Relaxed crystal structures

Si3C5 (P-43m), relaxed in r2SCAN:
{"group": "P-43m", "cell": {"a": 4.185}, "sites": [["C", "1a", 0, 0, 0], ["Si", "3c", 0, 0.5, 0.5], ["C", "4e", 0.2305, 0.2305, 0.2305]]}
